Relaxed structures: FrLuS2

In FrLuS2, every S atom was replaced by O or Te. Each began in the structure of FrLuS2, and the atoms and the lattice relaxed within its symmetry.

FrLuS2 (P63/mmc), relaxed in r2SCAN+D3(BJ):
{"group": "P6_3/mmc", "cell": {"a": 3.994, "c": 16.271}, "sites": [["Fr", "2c", "1/3", "2/3", 0.25], ["Lu", "2a", 0, 0, 0], ["S", "4f", "1/3", "2/3", 0.5878]]}

FrLuO2 (P63/mmc), relaxed in r2SCAN+D3(BJ):
{"group": "P6_3/mmc", "cell": {"a": 3.498, "c": 13.78}, "sites": [["Fr", "2c", "1/3", "2/3", 0.25], ["Lu", "2a", 0, 0, 0], ["O", "4f", "1/3", "2/3", 0.5789]]}

FrLuTe2 (P63/mmc), relaxed in PBEsol:
{"group": "P6_3/mmc", "cell": {"a": 4.401, "c": 17.781}, "sites": [["Fr", "2c", "1/3", "2/3", 0.25], ["Lu", "2a", 0, 0, 0], ["Te", "4f", "1/3", "2/3", 0.5927]]}

FrLuTe2 (P63/mmc), relaxed in r2SCAN+D3(BJ):
{"group": "P6_3/mmc", "cell": {"a": 4.436, "c": 18.007}, "sites": [["Fr", "2c", "1/3", "2/3", 0.25], ["Lu", "2a", 0, 0, 0], ["Te", "4f", "1/3", "2/3", 0.592]]}
